Relaxed structures from a DFT study of these cases:
- Al on Ga's site with added F near the interface of amorphous Al2O3 on amorphous InGaZnO4
- Al on Ga's site near the interface of amorphous Al2O3 on amorphous InGaZnO4

They can include metastable forms and reference structures, such as a clean host or a free molecule. Learned potentials proposed many of the starting structures, and made any amorphous part.

A periodic cell (Al53FGa19In20O158Zn20, charge +1), relaxed in r2SCAN:
271
Lattice="11 0 0 0 11 0 0 0 25.6374" pbc="T T T"
O 7.564 9.469 0.236
Ga 8.313 3.732 0.293
O 0.267 9.913 0.26
In 2.576 3.94 0.499
O 5.687 7.174 0.649
Zn 6.924 0.238 0.686
Zn 3.543 0.519 0.684
O 8.967 5.322 1.049
Ga 5.692 5.287 1.068
In 10.949 6.135 1.141
In 3.568 7.497 1.101
O 1.388 7.715 1.136
In 9.403 9.073 1.053
O 5.841 3.226 1.166
O 3.84 5.363 1.369
O 3.096 2.182 1.648
O 9.124 2.653 1.583
O 3.322 9.809 1.631
Zn 0.025 2.9 1.67
O 0.419 0.966 1.756
Zn 1.446 9.621 1.861
O 0.948 4.509 2.159
O 5.785 0.274 2.357
O 9.626 7.521 2.531
O 8.775 10.58 2.475
Ga 5.738 2.113 2.556
O 6.381 5.565 2.855
Zn 8.423 5.795 2.888
Ga 10.351 0.299 3.071
O 4.288 7.685 3.112
Ga 2.803 2.023 3.444
Zn 8.815 2.874 3.463
O 0.368 9.718 3.511
In 4.254 9.891 3.514
O 1.065 6.735 3.702
O 7.131 2.097 3.767
O 4.55 2.716 3.871
Zn 4.897 4.731 3.937
Ga 1.318 4.879 3.976
Ga 10.71 7.949 3.977
In 7.346 10.944 4.109
O 1.508 2.988 4.243
O 9.338 4.553 4.181
O 2.907 0.392 4.25
Zn 2.86 7.126 4.303
In 6.048 7.328 4.264
O 10.044 1.431 4.487
O 6.007 9.398 4.5
O 3.156 5.193 4.703
O 7.913 6.904 5.035
Zn 1.564 10.171 5.034
O 2.966 8.864 5.124
O 6.162 4.275 5.446
Ga 5.646 2.489 5.469
Zn 0.105 2.934 5.591
O 8.628 10.077 5.58
O 0.718 4.92 5.828
O 10.605 8.115 5.772
O 6.53 0.963 5.89
In 8.361 4.985 5.924
O 5.095 6.873 6.139
In 9.769 0.534 6.466
O 4.08 2.455 6.584
In 2.642 4.246 6.634
In 8.635 8.225 6.614
O 0.834 10.789 6.736
Zn 0.255 6.54 6.802
In 3.908 8.355 6.912
Zn 2.717 0.991 7.001
O 9.678 2.651 6.979
O 1.438 2.564 7.159
Zn 5.76 5.362 7.163
O 9.343 6.316 7.42
O 4.232 10.428 7.351
O 1.761 7.793 7.541
In 6.39 10.813 7.551
O 7.426 4.369 7.689
O 7.059 8.867 7.95
Ga 0.89 9.38 7.98
O 8.446 0.435 8.14
O 4.224 4.509 8.103
In 8.035 2.538 8.492
Ga 4.43 2.611 8.509
O 1.639 5.279 8.471
O 6.069 1.752 8.615
In 0.075 3.149 8.657
O 10.189 9.13 8.682
O 3.282 1.224 9.012
Zn 8.361 5.546 9.033
O 4.173 8.299 9.013
Ga 3.818 10.216 9.235
O 6.182 6 9.341
Zn 2.268 7.11 9.342
O 1.951 9.957 9.393
O 9.324 3.838 9.643
O 1.576 4.313 9.624
O 10.847 1.326 9.676
In 6.258 8.067 9.698
Ga 4.65 5.147 9.845
Zn 1.629 0.793 9.988
In 9.355 10.945 9.987
Ga 10.139 7.962 10.165
O 5.398 10.466 10.236
O 8.515 7.079 10.265
O 4.634 3.348 10.365
O 0.614 6.969 10.459
Zn 6.084 1.297 10.587
O 8.004 1.505 10.61
O 3.535 6.304 10.696
O 9.723 9.418 11.332
In 1.257 5.281 11.645
O 2.19 1.473 11.679
Ga 3.533 2.696 11.741
In 9.236 2.85 11.662
O 5.741 8.059 11.703
Al 3.955 7.565 11.93
O 3.318 9.262 11.957
Zn 8.242 6.388 12.058
O 0.093 3.554 12.192
Zn 4.92 10.353 12.246
O 4.964 1.475 12.285
O 8.219 4.578 12.406
O 2.98 4.231 12.551
F 2.277 7.094 12.612
O 10.065 1.1 12.78
Ga 0.893 1.351 12.983
Ga 9.592 9.078 13.143
Ga 2.006 9.213 13.24
O 8.118 7.874 13.26
O 0.24 5.622 13.522
O 0.329 8.373 13.464
O 4.512 7.104 13.555
Ga 5.873 2.172 13.73
O 7.699 2.222 13.719
Zn 4.266 5.081 13.657
Ga 6.265 8.16 13.654
O 5.862 4 13.865
O 5.992 10.041 13.915
O 1.496 10.842 13.913
Al 7.762 4.102 14.049
Al 0.043 3.97 14.061
O 1.047 2.543 14.319
Al 0.555 6.963 14.542
O 9.448 10.011 14.68
In 9.256 1.14 14.804
O 9.425 3.681 14.829
O 3 9.071 14.909
O 7.518 5.588 15.078
O 5.256 1.456 15.326
O 2.045 6.659 15.382
Al 3.757 7.464 15.354
O 5.832 7.602 15.476
Al 6.09 10.871 15.528
O 4.182 5.668 15.593
Al 1.989 10.4 15.641
O 10.228 7.212 15.653
O 3.092 3.402 15.828
O 0.659 4.268 16.027
Al 5.903 5.721 15.959
O 7.695 0.344 16.131
Al 1.431 2.5 16.071
Al 2.445 5.041 16.095
Al 9.88 8.969 16.07
Al 8.66 6.502 16.157
O 2.291 0.98 16.284
Al 4.602 2.758 16.447
O 0.51 9.639 16.37
O 10.577 1.856 16.473
O 8.281 8.266 16.491
Al 9.852 3.55 16.68
O 5.829 4.046 16.771
O 5.521 9.771 16.788
Al 6.606 8.283 16.989
O 8.125 2.754 17.248
O 8.97 5.098 17.219
O 3.882 7.678 17.293
O 6.759 6.36 17.452
O 2.749 10.134 17.633
Al 7.865 1.091 17.738
Al 7.339 4.259 17.672
O 2.463 5.241 17.847
O 4.31 1.924 17.944
Al 4.212 9.299 17.874
O 1.565 2.576 18.037
Al 2.645 1.035 18.137
Al 1.001 9.562 18.088
Al 2.745 6.867 18.397
O 10.351 3.49 18.51
Al 10.892 1.756 18.609
O 1.384 7.928 18.584
O 10.22 9.079 18.592
O 6.485 0.503 18.674
O 9.325 0.75 18.691
Al 1.158 4.282 18.68
O 0.908 0.197 18.811
O 6.747 8.503 18.759
O 0.13 5.728 18.945
Al 7.232 6.782 19.195
Al 9.476 5.02 19.254
Al 10.708 7.426 19.312
O 7.512 4.682 19.379
O 8.962 6.815 19.367
Al 5.12 1.487 19.492
O 4.552 9.32 19.653
Al 9.475 10.281 19.663
Al 6.382 9.966 19.837
O 3.348 0.849 19.88
O 3.493 6.706 19.978
O 0.458 1.906 20.425
O 1.913 4.214 20.357
O 5.975 6.365 20.374
O 5.988 2.777 20.468
O 7.998 10.178 20.54
Al 0.98 0.193 20.713
Al 6.175 4.595 20.806
Al 4.866 7.74 20.779
O 5.565 0.332 20.908
O 2.058 9.742 20.85
O 9.794 4.679 20.975
O 0.112 7.468 21.04
Al 3.751 10.441 20.97
Al 2.968 5.448 21.093
O 10.447 10.375 21.086
Al 1.307 2.97 21.484
O 6.217 8.764 21.481
O 4.4 4.554 21.655
Al 6.604 1.64 21.831
Al 0.072 5.765 21.842
Al 1.667 8.167 21.794
O 3.621 8.255 22.019
O 1.844 6.272 22.172
Al 7.604 9.605 22.165
O 8.268 2.32 22.256
O 7.2 4.836 22.317
Al 8.877 4.168 22.408
O 1.004 0.48 22.527
O 2.708 2.434 22.501
O 0.472 3.963 22.649
O 3.865 10.916 22.776
Al 4.151 3.349 22.926
Al 10.618 10.243 22.876
O 6.999 0.092 23.033
O 9.077 9.068 23.005
O 5.613 2.372 23.141
O 9.798 5.921 23.114
Al 2.47 0.842 23.318
O 0.785 8.871 23.29
O 5.036 6.445 23.587
Al 4.148 7.911 23.649
Al 6.584 5.753 23.711
Al 9.286 7.449 23.772
Al 5.351 10.829 23.754
Al 8.702 1.696 23.877
O 10.009 0.523 24.196
O 9.33 3.515 24.202
O 7.584 7.16 24.2
Al 0.116 3.923 24.337
O 5.363 9.123 24.261
O 4.064 3.477 24.691
O 2.837 8.044 24.785
O 2.142 0.51 24.975
Al 5.717 2.642 25.026
Al 1.052 8.402 25.024
O 6.694 4.597 25.091
O 5.195 0.805 25.245
O 7.505 1.945 25.19
O 1.011 5.15 25.2
O 10.274 7.663 25.233
Al 6.555 8.212 25.206
O 0.608 2.574 25.361
Al 0.443 0.743 25.518

A periodic cell (Al53FGa19In20O158Zn20, charge -1), relaxed in r2SCAN:
271
Lattice="11 0 0 0 11 0 0 0 25.6374" pbc="T T T"
O 0.284 9.918 0.244
Ga 8.305 3.799 0.316
O 7.603 9.501 0.27
Zn 6.949 0.302 0.476
In 2.583 3.951 0.543
Zn 3.613 0.56 0.584
O 5.691 7.262 0.803
Ga 5.702 5.341 1.125
O 8.969 5.36 1.129
In 9.431 9.07 1.139
O 5.894 3.272 1.2
In 10.968 6.116 1.23
In 3.533 7.503 1.165
O 1.367 7.726 1.189
O 3.842 5.395 1.402
O 3.411 9.776 1.453
O 3.114 2.18 1.614
O 9.073 2.65 1.563
Zn 10.982 2.837 1.646
O 0.479 0.929 1.744
Zn 1.538 9.683 1.808
O 5.786 0.379 2.051
O 0.946 4.39 2.234
Ga 5.921 2.114 2.574
O 9.746 7.515 2.62
O 8.944 10.479 2.656
O 6.354 5.606 2.932
Zn 8.429 5.865 2.981
In 4.651 9.956 3.137
Ga 10.521 0.253 3.158
O 4.199 7.829 3.308
Ga 2.961 1.933 3.408
Zn 8.908 2.812 3.483
O 0.584 9.677 3.545
O 1.183 6.606 3.747
O 7.217 1.957 3.872
O 4.677 2.609 3.896
O 3.208 0.215 4.013
Ga 1.364 4.737 4.035
Zn 4.97 4.654 3.992
Ga 10.931 7.916 4.01
O 9.299 4.537 4.175
O 6.299 9.446 4.263
O 10.104 1.483 4.417
O 1.754 2.818 4.419
In 6.039 7.379 4.38
In 7.755 10.944 4.458
Zn 2.909 7.08 4.582
O 3.207 5.087 4.689
Zn 1.929 10.192 4.935
O 7.937 6.875 5.03
O 6.135 4.133 5.512
Ga 5.736 2.298 5.551
Zn 0.17 2.566 5.72
O 10.823 7.922 5.843
O 2.56 8.577 5.777
O 9.011 10.062 5.845
O 0.768 4.618 5.875
In 8.284 4.914 5.893
O 6.715 0.87 6.134
O 5.032 6.744 6.151
In 2.781 3.842 6.418
O 4.151 2.14 6.642
O 1.055 10.653 6.629
In 8.781 8.126 6.665
Zn 0.252 6.168 6.87
Zn 2.769 0.611 7.248
O 9.82 2.308 7.179
Zn 5.71 5.196 7.242
In 10.069 0.147 7.31
O 1.566 2.384 7.323
In 3.909 7.99 7.336
Ga 1.061 8.808 7.254
O 9.362 6.134 7.363
O 4.366 10.047 7.529
O 7.479 4.19 7.657
O 1.796 7.066 7.755
O 7.067 8.589 7.794
In 6.431 10.626 7.797
O 4.066 4.364 8.102
O 10.305 8.92 8.28
In 8.048 2.373 8.474
O 8.383 0.23 8.57
Ga 4.358 2.443 8.621
O 6.045 1.737 8.764
In 0.224 2.972 8.844
O 2.083 9.457 8.9
Zn 8.381 5.425 8.975
O 3.354 0.885 9.145
O 6.124 5.859 9.143
O 10.919 0.905 9.343
O 4.289 7.927 9.501
Ga 3.965 9.944 9.502
O 9.37 3.766 9.596
Zn 1.754 7.605 9.645
In 6.437 7.981 9.73
Zn 1.62 0.181 9.934
Ga 4.705 5.019 9.927
Ga 9.88 8.048 9.904
O 5.859 10.183 9.888
O 1.551 4.063 10.025
O 8.31 7.03 10.138
O 0.031 6.689 10.163
O 4.334 3.243 10.4
In 9.363 0.191 10.55
Zn 6.069 1.032 10.639
O 7.931 1.696 10.753
Ga 2.648 3.083 11.221
O 9.314 9.264 11.208
F 0.87 9.838 11.255
O 3.584 9.587 11.413
O 1.919 1.439 11.46
O 4.452 5.858 11.507
O 2.251 7.312 11.451
In 8.951 3.238 11.621
In 0.966 5.45 11.616
Al 4.099 7.625 11.648
O 5.951 7.964 11.952
Zn 8.07 6.713 12.066
O 5.106 1.27 12.277
O 10.82 3.49 12.297
O 8.065 4.885 12.449
O 10.1 0.452 12.63
Ga 1.996 8.956 12.553
O 2.491 4.203 12.673
Zn 4.576 10.488 12.76
Ga 0.88 1.052 12.883
Ga 9.766 9.361 13.102
Zn 4.215 4.885 13.214
O 3.605 8.044 13.373
O 8.336 8.059 13.405
O 0.372 8.386 13.398
O 0.11 5.667 13.541
Ga 5.939 2.158 13.596
O 7.814 2.321 13.619
O 1.878 10.633 13.633
Ga 6.543 8.45 13.68
O 5.846 3.974 13.833
O 6.109 10.226 13.995
Al 10.99 3.942 14.055
Al 7.709 4.208 14.051
O 0.601 2.162 14.334
Al 0.449 7.037 14.543
In 9.368 1.22 14.779
O 9.574 10.111 14.802
O 9.351 3.775 14.893
O 7.457 5.687 15.05
O 4.117 5.773 15.099
Al 3.632 7.602 15.101
O 5.73 7.68 15.239
O 5.338 1.56 15.295
O 1.976 6.798 15.333
Al 1.924 10.461 15.393
O 3.28 9.364 15.509
Al 6.214 0.033 15.581
O 3.061 3.408 15.712
O 0.737 4.258 15.776
Al 5.778 5.83 15.764
O 10.227 7.314 15.753
Al 2.445 5.102 15.894
Al 1.38 2.501 16.035
O 7.798 0.529 16.144
Al 8.619 6.619 16.088
Al 9.883 9.064 16.241
O 2.22 0.952 16.259
O 0.608 9.703 16.328
Al 4.59 2.837 16.357
O 8.181 8.35 16.405
O 10.491 1.959 16.594
Al 9.682 3.61 16.717
O 5.698 4.222 16.688
O 5.625 9.872 16.755
Al 6.509 8.303 16.959
Al 3.986 9.397 17.116
O 8.919 5.233 17.191
O 3.998 7.646 17.222
O 7.996 2.947 17.302
O 6.653 6.448 17.366
Al 7.206 4.505 17.616
Al 7.867 1.266 17.749
O 2.448 5.333 17.684
O 4.293 2.042 17.889
O 1.555 2.66 17.985
Al 1.11 9.695 18.047
O 2.857 10.284 18.002
Al 2.662 1.125 18.15
Al 2.793 6.954 18.324
O 10.174 9.19 18.398
O 10.329 3.612 18.481
O 1.391 8.018 18.476
O 6.453 0.656 18.591
Al 10.859 1.857 18.588
Al 1.184 4.383 18.619
O 6.752 8.585 18.712
O 0.84 0.29 18.803
O 9.265 0.873 18.754
O 0.138 5.821 18.885
Al 9.456 5.149 19.189
Al 7.209 6.896 19.173
Al 10.731 7.525 19.2
O 7.462 4.878 19.334
O 8.965 6.945 19.289
Al 5.11 1.655 19.468
Al 6.323 10.121 19.646
Al 9.417 10.326 19.607
O 3.351 1.064 19.915
O 3.445 6.792 19.942
O 4.656 9.408 19.869
O 1.915 4.287 20.306
O 0.434 1.994 20.41
O 5.979 2.956 20.43
O 5.945 6.503 20.367
O 7.918 10.11 20.466
Al 0.924 0.264 20.691
Al 6.149 4.752 20.812
Al 4.868 7.889 20.85
O 2.051 9.836 20.838
O 5.641 0.514 20.859
O 9.755 4.813 20.921
O 0.114 7.596 20.941
Al 3.736 10.574 20.869
O 10.391 10.424 21.042
Al 2.928 5.558 21.064
Al 1.29 3.066 21.456
O 4.361 4.695 21.679
Al 6.598 1.786 21.805
Al 0.002 5.908 21.77
Al 1.669 8.238 21.775
O 6.186 8.677 21.855
O 1.747 6.306 22.137
O 3.541 8.183 22.089
Al 7.573 9.644 22.143
O 8.28 2.43 22.232
O 7.2 4.955 22.32
Al 8.895 4.285 22.397
O 0.974 0.527 22.501
O 2.68 2.53 22.512
O 0.378 3.993 22.627
O 3.866 10.971 22.688
Al 4.125 3.466 22.935
Al 10.59 10.275 22.851
O 7.004 0.167 23.006
O 9.062 9.127 23
O 5.634 2.564 23.101
O 9.759 6.034 23.068
Al 2.466 0.89 23.261
O 0.757 8.902 23.28
Al 6.589 5.824 23.749
Al 4.127 7.929 23.708
Al 5.346 10.813 23.665
Al 8.715 1.777 23.843
O 5.02 6.467 23.784
Al 9.252 7.528 23.809
O 9.997 0.569 24.174
O 9.319 3.605 24.219
Al 0.118 3.933 24.337
O 7.578 7.208 24.3
O 5.282 9.185 24.393
O 4.055 3.54 24.71
O 2.783 7.999 24.815
O 2.155 0.539 24.92
Al 5.721 2.719 24.996
Al 1.024 8.396 25.026
O 5.185 0.893 25.084
O 7.502 2.009 25.137
O 6.702 4.657 25.125
O 0.995 5.138 25.261
O 10.266 7.673 25.266
Al 6.523 8.264 25.276
O 0.583 2.568 25.35
Al 0.459 0.738 25.488

A periodic cell (Al53FGa19In20O158Zn20, charge +1), relaxed in HSE06:
271
Lattice="11 0 0 0 11 0 0 0 25.6374" pbc="T T T"
Ga 8.307 3.688 0.29
O 7.612 9.431 0.258
O 0.277 9.895 0.281
In 2.614 3.91 0.489
Zn 6.869 0.18 0.578
Zn 3.598 0.479 0.659
O 5.738 7.155 0.654
O 9.032 5.256 1.038
Ga 5.717 5.273 1.062
In 10.982 6.098 1.07
In 3.589 7.474 1.067
O 1.397 7.67 1.099
In 9.432 9.022 1.109
O 5.891 3.188 1.177
O 3.87 5.355 1.291
O 3.359 9.734 1.544
O 3.092 2.164 1.612
O 9.058 2.641 1.643
Zn 10.965 2.866 1.636
O 0.413 0.951 1.785
Zn 1.503 9.582 1.844
O 5.685 0.231 2.163
O 0.918 4.456 2.163
Ga 5.79 2.003 2.521
O 9.718 7.419 2.562
O 8.906 10.445 2.619
O 6.476 5.496 2.863
Zn 8.553 5.634 2.894
O 4.353 7.673 3.042
Ga 10.466 0.232 3.163
Ga 2.848 1.917 3.396
In 4.369 9.818 3.401
Zn 8.771 2.725 3.534
O 0.488 9.649 3.526
O 1.269 6.722 3.735
O 7.122 1.846 3.816
O 4.615 2.564 3.861
Ga 1.448 4.861 3.891
Zn 5.105 4.567 3.987
Ga 10.864 7.874 3.953
O 2.94 0.232 4.066
In 6.166 7.278 4.158
O 6.181 9.309 4.24
O 1.646 2.918 4.33
O 9.317 4.395 4.299
In 7.544 10.794 4.267
Zn 3.113 7.037 4.395
O 3.28 5.019 4.483
O 10.077 1.362 4.576
Zn 1.749 9.987 5.032
O 7.905 6.834 5.221
O 3.165 8.762 5.296
Ga 5.668 2.164 5.461
Zn 10.987 3.006 5.516
O 6.259 3.95 5.538
O 10.711 8.037 5.745
O 0.888 4.866 5.786
O 4.98 6.642 5.775
O 8.769 10.026 5.788
O 6.543 0.672 5.994
In 8.35 4.925 6.032
In 2.768 3.845 6.2
O 3.998 2.027 6.444
In 9.805 0.53 6.687
Zn 0.444 6.496 6.697
In 8.781 8.143 6.738
O 0.888 10.685 6.71
Zn 2.435 0.904 7.045
O 9.61 2.66 7.027
Zn 5.653 5.202 7.019
O 1.353 2.572 7.146
In 4.033 7.943 7.089
O 9.581 6.146 7.389
O 1.87 7.652 7.656
O 4.505 9.841 7.724
O 4.098 4.189 7.804
In 6.476 10.67 7.796
O 7.402 4.527 7.903
Ga 0.892 9.232 7.895
O 7.171 8.709 8.114
O 8.471 0.444 8.383
Ga 4.326 2.417 8.389
O 6.045 1.756 8.522
In 7.981 2.584 8.525
O 5.152 6.447 8.481
O 10.165 8.889 8.45
In 0.142 3.137 8.689
O 3.187 0.993 8.872
Zn 8.749 5.497 9.023
O 2.368 5.431 9.33
O 1.841 9.766 9.427
Ga 3.801 10.071 9.447
O 10.899 1.23 9.503
Ga 4.251 5.16 9.625
O 9.442 3.793 9.685
Zn 2.003 7.492 9.717
In 6.222 7.753 9.739
O 1.56 4.348 9.854
O 3.94 8.219 9.904
Zn 1.617 0.629 10.024
Ga 9.895 8.019 10.059
O 4.409 3.28 10.179
O 8.298 6.989 10.208
O 5.314 10.729 10.324
In 9.304 0.267 10.38
O 0.241 6.883 10.45
Zn 5.898 1.571 10.576
O 7.848 1.781 10.664
O 4.875 6.057 11.141
O 9.626 9.439 11.268
O 2.08 1.542 11.627
Ga 3.402 2.805 11.702
In 1.073 5.3 11.719
Al 4.173 7.77 11.708
O 5.948 8.417 11.745
In 9.11 3.024 11.754
F 2.456 7.041 11.814
Zn 8.139 6.528 12.117
O 3.367 9.458 12.068
O 4.871 1.71 12.349
O 10.976 3.585 12.312
Zn 5.011 10.509 12.277
O 9.996 1.075 12.549
O 2.902 4.348 12.5
O 8.175 4.726 12.452
Ga 0.813 1.411 12.951
Zn 4.495 5.353 13.073
Ga 9.678 9.113 13.116
O 8.183 7.98 13.314
Ga 2.083 9.358 13.302
O 0.444 8.392 13.393
O 4.425 7.363 13.477
O 0.205 5.691 13.582
O 7.673 2.331 13.708
Ga 6.289 8.354 13.659
Ga 5.818 2.353 13.766
O 5.867 4.181 13.91
O 1.405 10.927 13.942
O 6.041 10.213 13.966
Al 7.749 4.215 14.087
Al 0.02 4.035 14.164
O 0.947 2.539 14.339
Al 0.53 7.047 14.578
O 9.507 10.116 14.62
In 9.216 1.225 14.804
O 9.382 3.72 14.86
O 2.974 9.184 14.975
O 7.55 5.689 15.089
O 2.047 6.745 15.323
Al 3.766 7.541 15.27
O 5.285 1.588 15.364
O 5.848 7.685 15.419
O 4.181 5.771 15.504
Al 6.096 10.999 15.572
O 10.194 7.332 15.652
Al 1.938 10.49 15.675
O 3.069 3.457 15.827
Al 5.881 5.769 15.858
O 0.646 4.327 15.988
Al 2.52 5.129 16.013
O 7.722 0.435 16.149
Al 1.417 2.573 16.079
Al 9.846 9.082 16.053
Al 8.627 6.611 16.208
O 2.277 1.058 16.302
O 0.469 9.728 16.397
O 10.532 1.915 16.476
Al 4.58 2.857 16.47
O 8.261 8.392 16.5
Al 9.812 3.597 16.709
O 5.809 4.143 16.763
O 5.514 9.854 16.785
Al 6.571 8.346 16.968
O 8.981 5.175 17.222
O 8.096 2.849 17.276
O 3.894 7.749 17.266
O 6.787 6.429 17.399
O 2.728 10.207 17.645
Al 7.319 4.377 17.651
Al 7.871 1.182 17.763
O 2.444 5.316 17.781
Al 4.193 9.366 17.851
O 4.296 2.008 17.958
O 1.544 2.641 18.036
Al 2.634 1.105 18.144
Al 0.989 9.621 18.107
Al 2.751 6.93 18.353
O 10.347 3.556 18.51
Al 10.893 1.824 18.635
O 1.383 7.981 18.566
O 10.231 9.142 18.625
O 6.482 0.569 18.664
O 9.323 0.829 18.715
Al 1.163 4.358 18.65
O 6.699 8.539 18.745
O 0.896 0.258 18.826
O 0.132 5.788 18.952
Al 9.474 5.089 19.242
Al 7.224 6.833 19.178
O 8.959 6.882 19.343
Al 10.712 7.486 19.313
O 7.496 4.774 19.362
Al 5.121 1.551 19.487
O 4.534 9.387 19.638
Al 9.482 10.35 19.667
Al 6.368 10.017 19.82
O 3.344 0.913 19.875
O 3.498 6.748 19.935
O 1.929 4.258 20.327
O 0.465 1.954 20.436
O 5.976 6.422 20.375
O 6.004 2.836 20.453
O 7.993 10.202 20.506
Al 0.972 0.237 20.726
Al 4.859 7.795 20.743
Al 6.18 4.651 20.805
O 2.055 9.782 20.848
O 5.567 0.394 20.893
Al 3.739 10.5 20.939
O 9.786 4.731 20.96
O 0.111 7.514 21.039
Al 2.977 5.497 21.061
O 10.433 10.436 21.101
Al 1.335 3.021 21.465
O 6.196 8.831 21.46
O 4.399 4.597 21.644
Al 6.619 1.692 21.808
Al 0.071 5.801 21.822
Al 1.671 8.196 21.789
O 3.619 8.249 22.007
O 1.839 6.296 22.141
Al 7.614 9.632 22.131
O 8.287 2.345 22.234
O 7.213 4.862 22.313
Al 8.895 4.198 22.4
O 1.012 0.503 22.532
O 2.717 2.467 22.5
O 0.464 3.98 22.628
O 3.86 10.932 22.742
Al 4.167 3.382 22.911
Al 10.621 10.262 22.879
O 7.015 0.116 22.999
O 9.072 9.077 22.979
O 5.64 2.427 23.111
O 9.812 5.943 23.106
Al 2.478 0.866 23.317
O 0.783 8.888 23.29
O 5.058 6.455 23.61
Al 4.164 7.914 23.634
Al 6.6 5.755 23.721
Al 5.361 10.821 23.68
Al 8.718 1.701 23.845
Al 9.295 7.469 23.758
O 10.008 0.513 24.187
O 9.337 3.518 24.189
O 7.604 7.157 24.193
O 5.392 9.128 24.247
Al 0.126 3.883 24.317
O 4.086 3.471 24.678
O 2.846 8.036 24.761
O 2.152 0.515 24.971
Al 5.734 2.64 25
Al 1.064 8.405 25.016
O 5.199 0.813 25.148
O 6.709 4.588 25.098
O 7.523 1.939 25.158
O 1.051 5.078 25.192
O 10.278 7.664 25.229
Al 6.577 8.201 25.199
O 0.562 2.535 25.36
Al 0.454 0.715 25.53
